Relaxed structures from a DFT study of Ti at the Σ3 (111)[1-10] symmetric tilt grain boundary in bcc W

They can include metastable forms and reference structures, such as a clean host or a free molecule. Learned potentials proposed many of the starting structures, and made any amorphous part.

A periodic cell (1 Ti and 127 W atoms), relaxed in r2SCAN:
128
Lattice="12.676 0 0 0 12.676 0 0 0 12.676" pbc="T T T"
Ti 0 0 0
W 3.159 0.001 0
W 6.338 0 0
W 9.516 0 -0.001
W 0 3.161 0
W 3.169 3.17 0
W 6.338 3.169 0
W 9.506 3.17 0
W 0 6.338 0
W 3.168 6.339 0
W 6.338 6.338 0
W 9.507 6.338 0
W 0 9.516 0
W 3.169 9.507 0
W 6.338 9.508 0
W 9.506 9.507 0
W 1.589 1.59 1.589
W 4.755 1.584 1.583
W 7.92 1.584 1.584
W 11.086 1.59 1.589
W 1.583 4.756 1.583
W 4.752 4.753 1.584
W 7.923 4.753 1.584
W 11.092 4.756 1.583
W 1.583 7.921 1.583
W 4.752 7.924 1.584
W 7.923 7.924 1.584
W 11.092 7.921 1.583
W 1.589 11.088 1.589
W 4.755 11.093 1.583
W 7.92 11.093 1.583
W 11.086 11.087 1.589
W 0 0 3.159
W 3.169 0 3.169
W 6.337 0 3.168
W 9.506 0 3.169
W 0 3.17 3.169
W 3.165 3.166 3.165
W 6.338 3.168 3.168
W 9.51 3.166 3.165
W 0 6.338 3.168
W 3.168 6.339 3.168
W 6.337 6.338 3.17
W 9.507 6.338 3.168
W 0 9.507 3.169
W 3.165 9.511 3.165
W 6.338 9.508 3.168
W 9.51 9.511 3.165
W 1.583 1.584 4.755
W 4.752 1.585 4.752
W 7.923 1.585 4.752
W 11.092 1.584 4.755
W 1.584 4.753 4.752
W 4.753 4.754 4.753
W 7.922 4.754 4.753
W 11.091 4.753 4.752
W 1.584 7.924 4.752
W 4.753 7.923 4.753
W 7.922 7.923 4.753
W 11.091 7.924 4.752
W 1.583 11.093 4.755
W 4.752 11.092 4.752
W 7.923 11.092 4.752
W 11.092 11.093 4.755
W 0 0 6.338
W 3.168 0 6.338
W 6.338 0 6.338
W 9.507 0.001 6.337
W 0 3.169 6.338
W 3.168 3.169 6.338
W 6.338 3.171 6.338
W 9.508 3.169 6.337
W 0 6.338 6.338
W 3.17 6.338 6.338
W 6.338 6.338 6.338
W 9.505 6.338 6.338
W 0 9.508 6.338
W 3.168 9.508 6.338
W 6.338 9.506 6.338
W 9.508 9.508 6.338
W 1.583 1.584 7.92
W 4.752 1.585 7.923
W 7.923 1.585 7.923
W 11.092 1.584 7.92
W 1.584 4.753 7.923
W 4.753 4.754 7.922
W 7.922 4.754 7.922
W 11.091 4.753 7.923
W 1.584 7.924 7.923
W 4.753 7.923 7.922
W 7.922 7.923 7.922
W 11.091 7.924 7.923
W 1.583 11.093 7.92
W 4.752 11.092 7.923
W 7.923 11.092 7.923
W 11.092 11.093 7.92
W 0 0 9.516
W 3.169 0 9.506
W 6.338 0.001 9.507
W 9.506 0 9.506
W 0 3.17 9.506
W 3.165 3.166 9.51
W 6.338 3.169 9.508
W 9.51 3.166 9.51
W 0 6.338 9.507
W 3.168 6.339 9.507
W 6.338 6.338 9.505
W 9.508 6.338 9.508
W 0 9.507 9.506
W 3.165 9.511 9.51
W 6.338 9.508 9.508
W 9.51 9.511 9.51
W 1.589 1.59 11.086
W 4.755 1.584 11.092
W 7.92 1.584 11.092
W 11.086 1.589 11.087
W 1.584 4.756 11.092
W 4.753 4.753 11.091
W 7.923 4.753 11.091
W 11.092 4.756 11.092
W 1.583 7.921 11.092
W 4.753 7.924 11.091
W 7.923 7.924 11.091
W 11.092 7.921 11.092
W 1.589 11.087 11.086
W 4.755 11.093 11.092
W 7.92 11.092 11.092
W 11.086 11.087 11.086

A periodic cell (1 Ti and 128 W atoms), relaxed in r2SCAN:
129
Lattice="12.676 0 0 0 12.676 0 0 0 12.676" pbc="T T T"
W 9.491 0.005 0.001
W 12.567 0.014 0.006
W 6.32 3.167 0.001
W 9.485 3.177 -0.001
W 3.152 3.276 0.007
W 3.159 6.349 0.001
W 6.332 6.333 0.003
W 9.497 6.342 0.001
W 12.662 6.354 0
W 6.357 9.482 0.007
W 9.507 9.509 0.003
W 12.671 9.521 0.001
W 3.809 12.014 0.259
W 4.731 1.59 1.58
W 7.915 1.591 1.592
W 11.05 1.602 1.597
W 1.561 4.791 1.597
W 4.748 4.763 1.593
W 7.911 4.752 1.586
W 11.075 4.764 1.585
W 1.572 7.924 1.593
W 4.765 7.894 1.605
W 7.936 7.904 1.582
W 11.087 7.929 1.585
W 1.569 11.109 1.582
W 7.947 11.076 1.606
W 11.076 11.093 1.593
W 1.463 1.7 1.776
W 4.968 10.879 1.906
W 3.158 0.004 3.17
W 6.376 0.015 3.219
W 9.5 0.004 3.177
W 3.17 3.2 3.194
W 6.325 3.17 3.169
W 9.491 3.178 3.173
W 12.637 3.203 3.202
W 3.16 6.339 3.177
W 6.339 6.319 3.18
W 9.503 6.336 3.17
W 12.661 6.348 3.173
W 3.148 9.465 3.217
W 9.52 9.5 3.18
W 12.667 9.514 3.17
W 12.639 12.67 3.195
W 6.431 9.41 3.269
W 1.569 1.594 4.782
W 4.741 1.586 4.757
W 7.913 1.596 4.761
W 11.071 1.593 4.76
W 1.571 4.769 4.76
W 4.747 4.755 4.758
W 7.91 4.752 4.756
W 11.068 4.772 4.756
W 1.568 7.926 4.761
W 4.748 7.904 4.779
W 7.941 7.898 4.776
W 11.087 7.931 4.756
W 1.577 11.097 4.758
W 4.753 11.087 4.798
W 7.937 11.091 4.78
W 11.085 11.093 4.757
W 3.159 0.005 6.338
W 6.332 0.006 6.346
W 9.496 0.003 6.339
W 12.66 0.003 6.332
W 3.159 3.18 6.333
W 6.324 3.171 6.339
W 9.482 3.174 6.333
W 12.651 3.188 6.325
W 3.16 6.344 6.339
W 6.334 6.33 6.344
W 9.5 6.339 6.339
W 12.666 6.356 6.334
W 3.158 9.507 6.345
W 9.51 9.506 6.344
W 12.668 9.515 6.339
W 6.341 9.499 6.352
W 1.566 1.597 7.878
W 4.74 1.588 7.918
W 7.906 1.594 7.92
W 11.056 1.594 7.898
W 1.569 4.782 7.9
W 4.748 4.761 7.917
W 7.904 4.755 7.922
W 11.048 4.791 7.899
W 1.569 7.933 7.92
W 4.745 7.916 7.916
W 7.924 7.914 7.921
W 11.083 7.934 7.922
W 1.575 11.099 7.918
W 4.748 11.091 7.899
W 7.922 11.094 7.916
W 11.078 11.09 7.917
W 12.566 3.272 9.414
W 3.156 0.008 9.508
W 6.349 0.011 9.484
W 9.487 0.006 9.501
W 3.179 3.224 9.464
W 6.324 3.171 9.509
W 9.474 3.187 9.496
W 6.332 6.334 9.505
W 9.491 6.349 9.509
W 3.158 6.353 9.501
W 12.653 6.365 9.498
W 3.152 9.49 9.485
W 6.366 9.474 9.467
W 9.506 9.508 9.505
W 12.669 9.517 9.51
W 12.613 12.661 9.46
W 1.338 1.816 10.743
W 4.854 10.986 10.908
W 4.727 1.591 11.094
W 7.908 1.592 11.086
W 11.036 1.608 11.07
W 1.554 4.801 11.071
W 4.748 4.773 11.083
W 7.906 4.756 11.092
W 11.059 4.78 11.096
W 1.57 7.932 11.086
W 4.757 7.907 11.081
W 7.921 7.919 11.092
W 11.082 7.934 11.091
W 1.572 11.116 11.095
W 7.932 11.083 11.08
W 11.067 11.093 11.084
Ti 2.399 0.781 12.38
W 12.65 3.19 12.675
W 3.167 9.433 12.672
W 6.404 12.672 12.672

A periodic cell (1 Ti and 119 W atoms), relaxed in r2SCAN with the first 20 atoms held:
120
Lattice="8.9633 0 0 4.4816 7.7624 0 0 0 28.1601" pbc="T T T"
W 0 0 0
W 4.482 0 0
W 2.241 3.881 0
W 6.722 3.881 0
W 4.482 2.587 1.243
W 8.963 2.587 1.243
W 6.722 6.469 1.243
W 11.204 6.469 1.243
W 2.241 1.294 1.998
W 6.722 1.294 1.998
W 4.482 5.175 1.998
W 8.963 5.175 1.998
W 2.241 1.294 26.162
W 6.722 1.294 26.162
W 4.482 5.175 26.162
W 8.963 5.175 26.162
W 4.482 2.587 26.917
W 8.963 2.587 26.917
W 6.722 6.469 26.917
W 11.204 6.469 26.917
W 2.241 3.88 2.9
W 6.723 3.88 2.901
W 4.482 7.761 2.901
W 8.964 7.761 2.901
W 4.482 2.585 3.86
W 8.964 2.585 3.859
W 6.723 6.466 3.859
W 11.205 6.466 3.859
W 2.242 1.29 4.748
W 6.723 1.29 4.749
W 4.483 5.171 4.749
W 8.964 5.171 4.751
W 2.242 3.876 5.654
W 6.724 3.876 5.655
W 4.483 7.758 5.655
W 8.965 7.758 5.655
W 4.483 2.583 6.587
W 8.965 2.581 6.587
W 6.723 6.465 6.587
W 11.207 6.465 6.587
W 2.243 1.289 7.488
W 6.723 1.288 7.488
W 4.483 5.169 7.488
W 8.965 5.17 7.488
W 2.242 3.877 8.417
W 6.725 3.877 8.417
W 4.484 7.758 8.424
W 8.965 7.757 8.417
W 4.484 2.581 9.326
W 8.965 2.581 9.325
W 6.724 6.463 9.325
W 11.206 6.463 9.325
W 2.246 1.288 10.214
W 6.722 1.288 10.214
W 4.484 5.165 10.214
W 8.965 5.168 10.219
W 6.732 3.877 11.167
W 11.2 3.877 11.167
W 8.966 7.747 11.167
W 4.484 7.754 11.18
W 4.484 2.579 12.07
W 8.966 2.573 12.081
W 6.721 6.462 12.081
W 11.211 6.462 12.081
W 2.268 1.299 12.832
W 6.702 1.299 12.831
W 4.484 5.138 12.832
W 8.966 5.166 12.834
W 6.735 3.88 14.08
W 11.194 3.88 14.079
W 8.964 7.741 14.08
Ti 4.482 7.753 14.08
W 2.263 1.3 15.328
W 6.697 1.301 15.328
W 4.48 5.14 15.328
W 8.961 5.168 15.326
W 4.48 2.581 16.089
W 8.962 2.575 16.079
W 6.717 6.464 16.079
W 11.207 6.464 16.079
W 6.728 3.878 16.994
W 11.196 3.879 16.993
W 8.962 7.748 16.993
W 4.48 7.756 16.98
W 2.242 1.29 17.946
W 6.719 1.29 17.946
W 4.481 5.167 17.947
W 8.962 5.17 17.941
W 4.48 2.583 18.834
W 8.962 2.583 18.835
W 6.721 6.464 18.835
W 11.203 6.464 18.835
W 2.239 3.878 19.742
W 6.723 3.878 19.742
W 4.481 7.759 19.736
W 8.962 7.758 19.743
W 2.241 1.29 20.672
W 6.721 1.29 20.672
W 4.481 5.17 20.672
W 8.963 5.171 20.672
W 4.481 2.584 21.573
W 8.962 2.582 21.573
W 6.72 6.466 21.573
W 11.204 6.466 21.573
W 2.24 3.877 22.505
W 6.722 3.877 22.505
W 4.481 7.758 22.505
W 8.963 7.759 22.505
W 2.24 1.291 23.411
W 6.722 1.291 23.411
W 4.481 5.172 23.411
W 8.963 5.172 23.409
W 4.481 2.586 24.3
W 8.963 2.586 24.301
W 6.722 6.467 24.301
W 11.203 6.467 24.301
W 2.24 3.881 25.259
W 6.722 3.881 25.259
W 4.481 7.762 25.259
W 8.963 7.761 25.259

A periodic cell (1 Ti and 119 W atoms), relaxed in r2SCAN with the first 20 atoms held:
120
Lattice="8.9633 0 0 4.4816 7.7624 0 0 0 28.1601" pbc="T T T"
W 0 0 0
W 4.482 0 0
W 2.241 3.881 0
W 6.722 3.881 0
W 4.482 2.587 1.243
W 8.963 2.587 1.243
W 6.722 6.469 1.243
W 11.204 6.469 1.243
W 2.241 1.294 1.998
W 6.722 1.294 1.998
W 4.482 5.175 1.998
W 8.963 5.175 1.998
W 2.241 1.294 26.162
W 6.722 1.294 26.162
W 4.482 5.175 26.162
W 8.963 5.175 26.162
W 4.482 2.587 26.917
W 8.963 2.587 26.917
W 6.722 6.469 26.917
W 11.204 6.469 26.917
W 2.241 3.881 2.902
W 6.724 3.881 2.903
W 4.482 7.762 2.905
W 8.964 7.761 2.902
W 4.482 2.586 3.859
W 8.964 2.587 3.861
W 6.724 6.467 3.861
W 11.204 6.467 3.861
W 2.244 1.293 4.753
W 6.721 1.293 4.753
W 4.483 5.17 4.753
W 8.964 5.173 4.753
W 2.242 3.878 5.66
W 6.724 3.878 5.66
W 4.483 7.759 5.655
W 8.965 7.76 5.659
W 4.484 2.585 6.601
W 8.965 2.583 6.59
W 6.723 6.467 6.59
W 11.208 6.467 6.59
W 2.239 1.288 7.491
W 6.728 1.288 7.491
W 4.483 5.176 7.491
W 8.965 5.171 7.492
W 6.728 3.88 8.423
W 11.202 3.88 8.423
W 4.484 7.76 8.427
W 8.965 7.756 8.423
W 4.484 2.584 9.318
W 8.966 2.583 9.325
W 6.724 6.465 9.324
W 11.207 6.465 9.324
W 2.264 1.301 10.232
W 6.704 1.301 10.232
W 4.484 5.146 10.232
W 8.966 5.171 10.221
W 4.484 7.757 11.147
W 2.239 3.878 11.182
W 6.729 3.878 11.182
W 8.966 7.752 11.182
W 8.966 2.585 12.07
W 6.728 6.46 12.07
W 11.204 6.46 12.07
Ti 4.485 2.582 12.225
W 2.199 1.262 12.849
W 6.77 1.262 12.849
W 4.485 5.221 12.849
W 8.967 5.169 12.848
W 4.483 7.755 14.031
W 6.738 3.882 14.065
W 11.19 3.882 14.065
W 8.964 7.738 14.064
W 2.257 1.294 15.325
W 6.703 1.293 15.325
W 4.48 5.143 15.325
W 8.962 5.165 15.329
W 4.48 2.577 16.088
W 8.962 2.574 16.07
W 6.719 6.46 16.07
W 11.205 6.46 16.07
W 2.236 3.874 16.984
W 6.725 3.874 16.984
W 8.962 7.749 16.984
W 4.48 7.753 16.96
W 2.24 1.286 17.938
W 6.722 1.286 17.938
W 4.481 5.168 17.939
W 8.962 5.167 17.938
W 4.481 2.581 18.832
W 8.962 2.577 18.826
W 6.719 6.464 18.826
W 11.206 6.464 18.826
W 2.239 3.876 19.737
W 6.723 3.876 19.737
W 4.481 7.757 19.734
W 8.963 7.756 19.736
W 2.24 1.288 20.668
W 6.722 1.288 20.668
W 4.481 5.169 20.668
W 8.963 5.169 20.666
W 4.481 2.582 21.571
W 8.962 2.582 21.57
W 6.721 6.463 21.571
W 11.203 6.463 21.57
W 2.24 3.876 22.503
W 6.722 3.876 22.503
W 4.481 7.757 22.5
W 8.963 7.757 22.502
W 2.24 1.29 23.409
W 6.722 1.29 23.409
W 4.481 5.171 23.41
W 8.963 5.171 23.41
W 4.481 2.585 24.299
W 8.963 2.584 24.298
W 6.722 6.466 24.298
W 11.204 6.466 24.298
W 2.24 3.88 25.258
W 6.723 3.88 25.258
W 4.481 7.761 25.257
W 8.963 7.761 25.258

A periodic cell (1 Ti and 119 W atoms), relaxed in r2SCAN with the first 20 atoms held:
120
Lattice="8.9633 0 0 4.4816 7.7624 0 0 0 28.1601" pbc="T T T"
W 0 0 0
W 4.482 0 0
W 2.241 3.881 0
W 6.722 3.881 0
W 4.482 2.587 1.243
W 8.963 2.587 1.243
W 6.722 6.469 1.243
W 11.204 6.469 1.243
W 2.241 1.294 1.998
W 6.722 1.294 1.998
W 4.482 5.175 1.998
W 8.963 5.175 1.998
W 2.241 1.294 26.162
W 6.722 1.294 26.162
W 4.482 5.175 26.162
W 8.963 5.175 26.162
W 4.482 2.587 26.917
W 8.963 2.587 26.917
W 6.722 6.469 26.917
W 11.204 6.469 26.917
W 0 0 2.903
W 4.482 -0.001 2.902
W 2.241 3.881 2.901
W 6.723 3.881 2.902
W 4.482 2.586 3.861
W 8.964 2.584 3.862
W 6.721 6.468 3.862
W 11.206 6.468 3.862
W 8.964 5.173 4.748
W 2.242 1.292 4.752
W 6.722 1.292 4.752
W 4.482 5.172 4.752
W 2.241 3.878 5.656
W 6.724 3.878 5.656
W 4.483 7.759 5.664
W 8.964 7.758 5.656
W 4.483 2.584 6.591
W 8.964 2.586 6.586
W 6.725 6.465 6.586
W 11.204 6.465 6.586
W 2.245 1.292 7.49
W 6.719 1.292 7.489
W 4.482 5.167 7.49
W 8.964 5.171 7.488
W 6.727 3.88 8.418
W 11.202 3.88 8.418
W 4.483 7.759 8.411
W 8.965 7.755 8.418
W 4.483 2.584 9.335
W 8.965 2.575 9.332
W 6.717 6.469 9.331
W 11.213 6.469 9.331
W 2.253 1.295 10.216
W 6.713 1.295 10.216
W 4.483 5.157 10.215
W 8.965 5.17 10.21
W 2.246 3.873 11.179
W 6.721 3.873 11.179
Ti 4.484 7.756 11.182
W 8.965 7.76 11.18
W 4.483 2.581 12.102
W 8.965 2.593 12.084
W 6.736 6.455 12.084
W 11.195 6.455 12.085
W 2.232 1.281 12.835
W 6.736 1.281 12.835
W 4.484 5.181 12.835
W 8.965 5.168 12.817
W 2.241 3.876 14.096
W 6.723 3.876 14.096
W 4.482 7.757 14.078
W 8.963 7.757 14.096
W 2.245 1.291 15.324
W 6.714 1.291 15.324
W 4.479 5.162 15.324
W 8.961 5.169 15.304
W 4.48 2.581 16.09
W 8.961 2.58 16.081
W 6.72 6.463 16.081
W 11.203 6.463 16.081
W 6.723 3.877 16.986
W 11.199 3.877 16.986
W 4.48 7.757 16.983
W 8.961 7.754 16.985
W 2.239 1.289 17.942
W 6.721 1.289 17.942
W 4.48 5.171 17.942
W 8.962 5.17 17.936
W 4.48 2.584 18.831
W 8.962 2.583 18.832
W 6.72 6.466 18.832
W 11.203 6.466 18.832
W 2.239 3.879 19.738
W 6.722 3.879 19.738
W 4.48 7.76 19.738
W 8.962 7.759 19.738
W 2.24 1.29 20.67
W 6.721 1.291 20.67
W 4.481 5.171 20.67
W 8.962 5.172 20.669
W 4.48 2.584 21.572
W 8.962 2.584 21.571
W 6.721 6.466 21.572
W 11.203 6.466 21.571
W 2.24 3.878 22.504
W 6.722 3.878 22.504
W 4.481 7.759 22.504
W 8.962 7.759 22.504
W 2.24 1.291 23.411
W 6.722 1.291 23.411
W 4.481 5.172 23.411
W 8.963 5.172 23.41
W 4.481 2.586 24.299
W 8.963 2.586 24.3
W 6.722 6.467 24.3
W 11.204 6.467 24.3
W 0 -0.001 25.259
W 4.481 -0.001 25.259
W 2.24 3.881 25.259
W 6.722 3.881 25.259

A periodic cell (1 Ti and 119 W atoms), relaxed in r2SCAN with the first 20 atoms held:
120
Lattice="8.9633 0 0 4.4816 7.7624 0 0 0 28.1601" pbc="T T T"
W 0 0 0
W 4.482 0 0
W 2.241 3.881 0
W 6.722 3.881 0
W 4.482 2.587 1.243
W 8.963 2.587 1.243
W 6.722 6.469 1.243
W 11.204 6.469 1.243
W 2.241 1.294 1.998
W 6.722 1.294 1.998
W 4.482 5.175 1.998
W 8.963 5.175 1.998
W 2.241 1.294 26.162
W 6.722 1.294 26.162
W 4.482 5.175 26.162
W 8.963 5.175 26.162
W 4.482 2.587 26.917
W 8.963 2.587 26.917
W 6.722 6.469 26.917
W 11.204 6.469 26.917
W 0 -0.001 2.902
W 2.241 3.881 2.903
W 6.723 3.88 2.904
W 8.964 7.762 2.903
W 4.482 2.586 3.863
W 8.964 2.586 3.863
W 6.723 6.467 3.863
W 11.205 6.467 3.864
W 2.242 1.291 4.754
W 6.723 1.291 4.752
W 4.482 5.172 4.752
W 8.964 5.172 4.752
W 2.242 3.875 5.661
W 6.724 3.877 5.66
W 4.485 7.76 5.661
W 8.963 7.76 5.661
W 4.484 2.584 6.593
W 8.964 2.584 6.593
W 6.724 6.465 6.592
W 11.206 6.465 6.59
W 2.242 1.29 7.504
W 6.724 1.289 7.494
W 4.482 5.172 7.494
W 8.965 5.172 7.494
W 2.243 3.88 8.424
W 6.724 3.878 8.43
W 4.482 7.758 8.423
W 8.967 7.758 8.423
W 4.488 2.586 9.335
W 8.961 2.586 9.335
W 6.724 6.46 9.335
W 11.206 6.465 9.336
W 2.243 1.288 10.221
W 6.725 1.279 10.22
W 4.476 5.175 10.219
W 8.974 5.175 10.219
W 2.243 3.867 11.196
W 6.725 3.876 11.187
W 4.491 7.761 11.195
W 8.959 7.761 11.195
W 4.495 2.587 12.077
W 8.955 2.587 12.077
W 6.725 6.449 12.078
W 11.206 6.462 12.089
Ti 2.244 1.288 12.809
W 6.726 1.292 12.842
W 4.489 5.166 12.842
W 8.962 5.165 12.842
W 6.723 3.874 14.074
W 11.205 3.899 14.103
W 8.984 7.744 14.102
W 13.425 7.745 14.102
W 2.239 1.286 15.262
W 6.72 1.285 15.325
W 4.479 5.167 15.324
W 8.962 5.168 15.325
W 4.48 2.579 16.065
W 8.961 2.579 16.065
W 6.721 6.46 16.065
W 11.203 6.461 16.088
W 2.239 3.874 16.98
W 6.721 3.874 16.98
W 4.48 7.755 16.98
W 8.962 7.755 16.98
W 2.24 1.288 17.898
W 6.721 1.288 17.939
W 4.481 5.168 17.939
W 8.961 5.168 17.939
W 4.479 2.581 18.824
W 8.964 2.581 18.824
W 6.721 6.466 18.824
W 11.203 6.464 18.829
W 2.24 3.872 19.73
W 6.721 3.877 19.734
W 4.485 7.761 19.731
W 8.958 7.761 19.731
W 2.24 1.289 20.662
W 6.722 1.289 20.666
W 4.481 5.171 20.666
W 8.963 5.17 20.666
W 4.48 2.584 21.566
W 8.962 2.584 21.566
W 6.721 6.465 21.566
W 11.203 6.465 21.566
W 2.24 3.876 22.5
W 6.721 3.877 22.5
W 4.481 7.758 22.5
W 8.962 7.758 22.501
W 2.24 1.291 23.405
W 6.722 1.291 23.406
W 4.481 5.172 23.407
W 8.963 5.172 23.407
W 4.481 2.586 24.298
W 8.963 2.586 24.298
W 6.722 6.467 24.298
W 11.204 6.467 24.298
W 0 -0.001 25.256
W 2.24 3.88 25.256
W 6.722 3.88 25.256
W 8.963 7.762 25.256

A periodic cell (1 Ti and 120 W atoms), relaxed in r2SCAN with the first 20 atoms held:
121
Lattice="8.9633 0 0 4.4816 7.7624 0 0 0 28.1601" pbc="T T T"
W 0 0 0
W 4.482 0 0
W 2.241 3.881 0
W 6.722 3.881 0
W 4.482 2.587 1.243
W 8.963 2.587 1.243
W 6.722 6.469 1.243
W 11.204 6.469 1.243
W 2.241 1.294 1.998
W 6.722 1.294 1.998
W 4.482 5.175 1.998
W 8.963 5.175 1.998
W 2.241 1.294 26.162
W 6.722 1.294 26.162
W 4.482 5.175 26.162
W 8.963 5.175 26.162
W 4.482 2.587 26.917
W 8.963 2.587 26.917
W 6.722 6.469 26.917
W 11.204 6.469 26.917
W 2.24 3.881 2.884
W 6.723 3.881 2.885
W 4.482 7.761 2.884
W 8.963 7.761 2.884
W 4.482 2.586 3.842
W 8.963 2.586 3.846
W 6.723 6.467 3.846
W 11.204 6.467 3.846
W 2.239 1.29 4.72
W 6.724 1.29 4.72
W 4.482 5.175 4.72
W 8.963 5.172 4.725
W 2.24 3.878 5.628
W 6.724 3.878 5.628
W 4.482 7.759 5.63
W 8.964 7.758 5.628
W 4.482 2.585 6.535
W 8.964 2.585 6.556
W 6.723 6.466 6.556
W 11.205 6.466 6.556
W 2.237 1.289 7.454
W 6.726 1.289 7.454
W 4.482 5.177 7.453
W 8.963 5.173 7.457
W 6.729 3.883 8.374
W 11.198 3.883 8.374
W 4.482 7.761 8.381
W 8.964 7.754 8.375
W 4.482 2.585 9.217
W 8.964 2.582 9.29
W 6.721 6.467 9.29
W 11.207 6.467 9.291
W 2.229 1.283 10.167
W 6.735 1.283 10.167
W 4.482 5.185 10.167
W 8.964 5.172 10.181
W 6.754 3.894 11.11
W 11.174 3.894 11.11
W 8.964 7.722 11.111
W 4.482 7.758 11.137
W 4.482 2.582 11.772
W 8.963 2.585 12.052
W 6.725 6.462 12.052
W 11.202 6.462 12.053
W 2.224 1.278 12.81
W 6.741 1.279 12.811
W 4.483 5.189 12.81
W 8.963 5.169 12.819
Ti 4.481 2.584 14.08
W 6.78 3.909 14.079
W 11.146 3.909 14.08
W 8.963 7.692 14.081
W 4.481 7.758 14.08
W 2.222 1.278 15.349
W 6.739 1.278 15.35
W 4.48 5.189 15.35
W 8.962 5.17 15.341
W 8.962 2.585 16.107
W 6.724 6.462 16.107
W 11.201 6.462 16.108
W 4.48 2.582 16.389
W 6.752 3.894 17.049
W 11.172 3.894 17.049
W 8.962 7.722 17.05
W 4.481 7.758 17.023
W 2.228 1.283 17.993
W 6.733 1.283 17.993
W 4.481 5.184 17.993
W 8.962 5.172 17.978
W 4.481 2.585 18.943
W 8.962 2.582 18.87
W 6.719 6.467 18.869
W 11.206 6.467 18.87
W 6.728 3.883 19.786
W 11.197 3.883 19.786
W 4.481 7.761 19.779
W 8.962 7.754 19.785
W 2.236 1.289 20.706
W 6.726 1.289 20.706
W 4.481 5.177 20.707
W 8.963 5.173 20.703
W 4.481 2.585 21.625
W 8.962 2.585 21.604
W 6.721 6.466 21.603
W 11.203 6.466 21.604
W 2.239 3.878 22.532
W 6.723 3.878 22.532
W 4.481 7.759 22.53
W 8.962 7.758 22.532
W 2.239 1.29 23.44
W 6.724 1.29 23.44
W 4.481 5.175 23.44
W 8.963 5.172 23.435
W 4.481 2.586 24.318
W 8.963 2.586 24.314
W 6.722 6.467 24.314
W 11.204 6.467 24.314
W 2.24 3.881 25.276
W 6.723 3.881 25.275
W 4.481 7.761 25.276
W 8.963 7.761 25.276

A periodic cell (1 Ti and 120 W atoms), relaxed in r2SCAN with the first 20 atoms held:
121
Lattice="8.9633 0 0 4.4816 7.7624 0 0 0 28.1601" pbc="T T T"
W 0 0 0
W 4.482 0 0
W 2.241 3.881 0
W 6.722 3.881 0
W 4.482 2.587 1.243
W 8.963 2.587 1.243
W 6.722 6.469 1.243
W 11.204 6.469 1.243
W 2.241 1.294 1.998
W 6.722 1.294 1.998
W 4.482 5.175 1.998
W 8.963 5.175 1.998
W 2.241 1.294 26.162
W 6.722 1.294 26.162
W 4.482 5.175 26.162
W 8.963 5.175 26.162
W 4.482 2.587 26.917
W 8.963 2.587 26.917
W 6.722 6.469 26.917
W 11.204 6.469 26.917
W 2.24 3.881 2.886
W 6.724 3.881 2.886
W 4.482 7.761 2.888
W 8.963 7.76 2.885
W 4.482 2.586 3.84
W 8.963 2.585 3.846
W 6.722 6.467 3.846
W 11.204 6.466 3.846
W 2.24 1.29 4.723
W 6.722 1.29 4.723
W 4.482 5.172 4.723
W 8.963 5.172 4.726
W 2.239 3.878 5.628
W 6.725 3.878 5.628
W 4.482 7.759 5.628
W 8.963 7.757 5.628
W 4.481 2.584 6.542
W 8.963 2.584 6.556
W 6.722 6.466 6.557
W 11.205 6.466 6.557
W 2.233 1.286 7.449
W 6.73 1.285 7.448
W 4.481 5.181 7.448
W 8.963 5.171 7.461
W 6.737 3.886 8.375
W 11.189 3.886 8.375
W 8.963 7.743 8.375
W 4.481 7.759 8.382
W 4.481 2.584 9.181
W 8.963 2.575 9.286
W 6.714 6.468 9.285
W 11.212 6.468 9.286
W 2.229 1.281 10.173
W 6.734 1.281 10.173
W 4.481 5.181 10.173
W 8.963 5.17 10.198
W 6.764 3.899 11.099
W 11.162 3.899 11.098
W 8.963 7.705 11.098
W 4.481 7.757 11.145
Ti 4.481 2.577 11.654
W 8.963 2.587 12.07
W 6.727 6.458 12.07
W 11.198 6.458 12.07
W 2.223 1.276 12.81
W 6.74 1.276 12.81
W 4.482 5.19 12.809
W 8.963 5.169 12.843
W 4.481 2.587 13.927
W 6.79 3.916 14.104
W 11.136 3.916 14.103
W 8.963 7.683 14.099
W 4.481 7.759 14.104
W 2.211 1.276 15.353
W 6.75 1.276 15.353
W 4.481 5.205 15.353
W 8.962 5.173 15.368
W 8.963 2.582 16.114
W 6.719 6.468 16.112
W 11.206 6.468 16.113
W 4.48 2.585 16.32
W 4.481 7.761 17.037
W 6.742 3.892 17.056
W 11.182 3.891 17.056
W 8.962 7.737 17.055
W 2.236 1.29 17.989
W 6.725 1.291 17.989
W 4.481 5.177 17.989
W 8.963 5.174 17.989
W 4.481 2.587 18.949
W 8.963 2.585 18.874
W 6.72 6.468 18.873
W 11.205 6.468 18.873
W 8.962 0 19.78
W 6.728 3.885 19.788
W 11.198 3.884 19.788
W 8.963 7.756 19.788
W 2.234 1.288 20.709
W 6.729 1.289 20.709
W 4.481 5.181 20.71
W 8.963 5.174 20.707
W 4.481 2.586 21.615
W 8.963 2.586 21.605
W 6.721 6.468 21.604
W 11.204 6.468 21.605
W 2.24 3.879 22.532
W 6.722 3.878 22.532
W 4.481 7.76 22.533
W 8.963 7.76 22.533
W 2.24 1.292 23.438
W 6.723 1.291 23.438
W 4.481 5.174 23.438
W 8.963 5.173 23.436
W 4.481 2.587 24.32
W 8.963 2.587 24.315
W 6.722 6.467 24.314
W 11.204 6.467 24.314
W 2.24 3.881 25.275
W 6.723 3.881 25.274
W 4.481 7.761 25.273
W 8.963 7.761 25.275
